Relaxed crystal structures

Mg4Te2SeS (I-42m), relaxed in r2SCAN+rVV10:
{"group": "I-42m", "cell": {"a": 6.129, "c": 12.131}, "sites": [["Mg", "8i", 0.2419, 0.2419, 0.3895], ["Te", "4d", 0, 0.5, 0.25], ["Se", "2a", 0, 0, 0], ["S", "2b", 0, 0, 0.5]]}

Be4TeSe3 (I-42m), relaxed in r2SCAN+rVV10:
{"group": "I-42m", "cell": {"a": 5.275, "c": 10.536}, "sites": [["Be", "8i", 0.2635, 0.2635, 0.13], ["Te", "2a", 0, 0, 0], ["Se", "2b", 0, 0, 0.5], ["Se", "4d", 0, 0.5, 0.25]]}

MgBe4TeSe4 (P21), relaxed in r2SCAN+rVV10:
{"group": "P2_1", "cell": {"a": 6.599, "b": 6.244, "c": 10.099, "beta": 108.77}, "sites": [["Te", "2a", 0.242, 0, 0.7981], ["Se", "2a", 0.8442, -0.0011, 0.0051], ["Se", "2a", 0.4258, 0.001, 0.1785], ["Se", "2a", -0.0098, 0.0035, 0.3965], ["Se", "2a", 0.6567, -0.0444, 0.6197], ["Be", "2a", 0.245, 0.3912, 0.8071], ["Be", "2a", 0.8395, 0.3639, 0.9981], ["Be", "2a", 0.4044, 0.3591, 0.1839], ["Be", "2a", 0.034, 0.3594, 0.4062], ["Mg", "2a", 0.6467, 0.3639, 0.6033]]}

MgBe4TeSe4 (Cc), relaxed in r2SCAN+rVV10:
{"group": "Cc", "cell": {"a": 13.055, "b": 6.616, "c": 9.9, "beta": 112.52}, "sites": [["Te", "4a", 0, 0.3437, 0], ["Se", "4a", 0.0807, 0.8463, 0.1802], ["Se", "4a", 0.194, 0.2917, 0.4076], ["Se", "4a", 0.2988, 0.8443, 0.6209], ["Se", "4a", 0.3988, 0.3413, 0.7892], ["Mg", "4a", 0.2385, 0.3405, 0.8763], ["Be", "4a", 0.8444, 0.3413, 0.0826], ["Be", "4a", 0.9434, 0.8384, 0.2648], ["Be", "4a", 0.0441, 0.303, 0.4651], ["Be", "4a", 0.1511, 0.8442, 0.6862]]}
